Relaxed structures: P4/nmm BiOBr(001) on P-3m1 MgBr2(0001)

5 cells of BiOBr(001) on 6 of MgBr2(0001), with [100] along [11-20]; the film is strained by +1.2% and −2.6% in the plane and +1.4% along its normal. The learned potential PET-MAD placed the film on the substrate, for up to three pairs of terminations. DFT then relaxed up to 6 Å on each side of the interface, with the rest of the substrate held and the rest of the film rigid, and the same atoms of each slab alone.

The interface (30 Bi, 66 Br, 18 Mg and 30 O atoms), relaxed in r2SCAN+rVV10:
144
Lattice="3.8236 0 0 0 19.8681 0 0 0 56" pbc="T T F"
Br 1.914 1.105 7.424
Br 0.002 4.416 7.424
Br 1.914 7.728 7.424
Br 0.002 11.039 7.424
Br 1.914 14.35 7.424
Br 0.002 17.662 7.424
Mg 0 0.002 8.927
Mg 1.912 3.314 8.927
Mg 0 6.625 8.927
Mg 1.912 9.937 8.927
Mg 0 13.248 8.927
Mg 1.912 16.559 8.927
Br 0.003 2.209 10.422
Br 1.914 5.52 10.422
Br 0.003 8.832 10.422
Br 1.914 12.143 10.422
Br 0.003 15.454 10.422
Br 1.914 18.766 10.422
Br 1.912 1.104 13.682
Br 0 4.415 13.682
Br 1.912 7.726 13.682
Br 0 11.038 13.682
Br 1.912 14.349 13.682
Br 0 17.661 13.682
Mg 0 0 15.179
Mg 1.912 3.311 15.179
Mg 0 6.623 15.179
Mg 1.912 9.934 15.179
Mg 0 13.245 15.179
Mg 1.912 16.557 15.179
Br 0 2.208 16.677
Br 1.912 5.519 16.677
Br 0 8.83 16.677
Br 1.912 12.142 16.677
Br 0 15.453 16.677
Br 1.912 18.764 16.677
Br 0.005 11.041 19.849
Br 1.922 7.698 19.897
Br 1.921 14.376 19.898
Br 1.919 1.098 20.049
Br 0.004 4.386 19.996
Br 0.007 17.687 19.998
Mg 1.924 9.936 21.345
Mg 0.004 6.63 21.428
Mg 0.003 13.237 21.367
Mg 1.92 3.319 21.529
Mg 1.924 16.547 21.465
Mg 0.004 19.865 21.553
Br 0.024 8.866 22.863
Br 1.904 12.127 22.856
Br 0.022 15.4 22.927
Br 0.017 2.224 23.046
Br 1.905 5.569 22.968
Br 1.908 18.725 23.036
Br 3.043 0.423 26.391
Br 3.052 4.386 26.391
Br 3.017 8.357 26.404
Br 3.062 12.35 26.393
Br 3.021 16.337 26.401
Bi 1.126 2.408 27.979
Bi 1.128 6.38 27.982
Bi 1.127 10.357 27.984
Bi 1.126 14.332 27.983
Bi 1.129 18.307 27.98
O 1.128 0.425 29.215
O 1.129 4.394 29.213
O 1.125 8.37 29.214
O 1.129 12.345 29.213
O 1.125 16.319 29.214
O 3.041 2.41 29.254
O 3.038 6.381 29.255
O 3.039 10.357 29.254
O 3.039 14.33 29.254
O 3.037 18.306 29.257
Bi 3.039 0.424 30.486
Bi 3.039 4.393 30.485
Bi 3.038 8.367 30.486
Bi 3.039 12.345 30.487
Bi 3.039 16.322 30.486
Br 1.127 2.41 32.053
Br 1.127 6.384 32.053
Br 1.127 10.357 32.053
Br 1.127 14.331 32.053
Br 1.127 18.305 32.053
Br 3.039 0.424 34.658
Br 3.039 4.398 34.658
Br 3.039 8.371 34.658
Br 3.039 12.345 34.658
Br 3.039 16.319 34.658
Bi 1.128 2.411 36.225
Bi 1.128 6.385 36.225
Bi 1.128 10.359 36.225
Bi 1.128 14.332 36.225
Bi 1.128 18.306 36.225
O 1.127 0.424 37.466
O 3.04 2.41 37.506
O 1.127 4.398 37.466
O 3.04 6.383 37.506
O 1.127 8.372 37.466
O 3.04 10.357 37.506
O 1.127 12.345 37.466
O 3.04 14.331 37.506
O 1.127 16.319 37.466
O 3.04 18.304 37.506
Bi 3.039 0.423 38.747
Bi 3.039 4.397 38.747
Bi 3.039 8.371 38.747
Bi 3.039 12.344 38.747
Bi 3.039 16.318 38.747
Br 1.127 2.41 40.315
Br 1.127 6.384 40.315
Br 1.127 10.357 40.315
Br 1.127 14.331 40.315
Br 1.127 18.305 40.315
Br 3.039 0.424 42.92
Br 3.039 4.398 42.92
Br 3.039 8.371 42.92
Br 3.039 12.345 42.92
Br 3.039 16.319 42.92
Bi 1.127 2.415 44.472
Bi 1.127 6.388 44.472
Bi 1.127 10.362 44.472
Bi 1.127 14.336 44.472
Bi 1.127 18.309 44.472
O 1.126 0.425 45.707
O 1.126 4.399 45.707
O 1.126 8.372 45.707
O 1.126 12.346 45.707
O 1.126 16.32 45.707
O 3.038 2.414 45.751
O 3.038 6.387 45.751
O 3.038 10.361 45.751
O 3.038 14.335 45.751
O 3.038 18.308 45.751
Bi 3.035 0.423 46.981
Bi 3.035 4.397 46.981
Bi 3.035 8.371 46.981
Bi 3.035 12.344 46.981
Bi 3.035 16.318 46.981
Br 1.124 2.415 48.586
Br 1.124 6.388 48.586
Br 1.124 10.362 48.586
Br 1.124 14.336 48.586
Br 1.124 18.309 48.586

The strained slab of P4/nmm BiOBr(001) alone (30 Bi, 30 Br and 30 O atoms), relaxed in r2SCAN+rVV10:
90
Lattice="3.8236 0 0 0 19.8681 0 0 0 35.84" pbc="T T F"
Br 3.038 0.422 6.825
Br 3.038 4.396 6.825
Br 3.038 8.37 6.826
Br 3.038 12.343 6.825
Br 3.038 16.317 6.825
Bi 1.127 2.408 8.417
Bi 1.127 6.382 8.417
Bi 1.127 10.356 8.417
Bi 1.127 14.329 8.417
Bi 1.127 18.303 8.417
O 1.129 0.422 9.648
O 1.129 4.396 9.648
O 1.129 8.37 9.648
O 1.129 12.343 9.648
O 1.129 16.317 9.648
O 3.039 2.408 9.691
O 3.039 6.381 9.691
O 3.039 10.355 9.691
O 3.039 14.329 9.691
O 3.039 18.302 9.691
Bi 3.041 0.422 10.922
Bi 3.041 4.395 10.922
Bi 3.041 8.369 10.922
Bi 3.041 12.343 10.922
Bi 3.041 16.316 10.922
Br 1.129 2.407 12.485
Br 1.129 6.381 12.485
Br 1.129 10.354 12.485
Br 1.129 14.328 12.485
Br 1.129 18.302 12.485
Br 3.042 0.421 15.09
Br 3.042 4.395 15.09
Br 3.042 8.368 15.09
Br 3.042 12.342 15.09
Br 3.042 16.316 15.09
Bi 1.131 2.408 16.657
Bi 1.131 6.382 16.657
Bi 1.131 10.356 16.657
Bi 1.131 14.329 16.657
Bi 1.131 18.303 16.657
O 1.129 0.421 17.898
O 3.042 2.407 17.938
O 1.129 4.395 17.898
O 3.042 6.38 17.938
O 1.129 8.369 17.898
O 3.042 10.354 17.938
O 1.129 12.342 17.898
O 3.042 14.328 17.938
O 1.129 16.316 17.898
O 3.042 18.301 17.938
Bi 3.042 0.42 19.179
Bi 3.042 4.394 19.179
Bi 3.042 8.368 19.179
Bi 3.042 12.341 19.179
Bi 3.042 16.315 19.179
Br 1.129 2.407 20.747
Br 1.129 6.381 20.747
Br 1.129 10.354 20.747
Br 1.129 14.328 20.747
Br 1.129 18.302 20.747
Br 3.042 0.421 23.352
Br 3.042 4.395 23.352
Br 3.042 8.368 23.352
Br 3.042 12.342 23.352
Br 3.042 16.316 23.352
Bi 1.129 2.412 24.904
Bi 1.129 6.385 24.904
Bi 1.129 10.359 24.904
Bi 1.129 14.333 24.904
Bi 1.129 18.306 24.904
O 1.128 0.422 26.139
O 1.128 4.396 26.139
O 1.128 8.369 26.139
O 1.128 12.343 26.139
O 1.128 16.317 26.139
O 3.04 2.411 26.183
O 3.04 6.384 26.183
O 3.04 10.358 26.183
O 3.04 14.332 26.183
O 3.04 18.305 26.183
Bi 3.038 0.42 27.413
Bi 3.038 4.394 27.413
Bi 3.038 8.368 27.413
Bi 3.038 12.341 27.413
Bi 3.038 16.315 27.413
Br 1.127 2.412 29.018
Br 1.127 6.386 29.018
Br 1.127 10.359 29.018
Br 1.127 14.333 29.018
Br 1.127 18.306 29.018
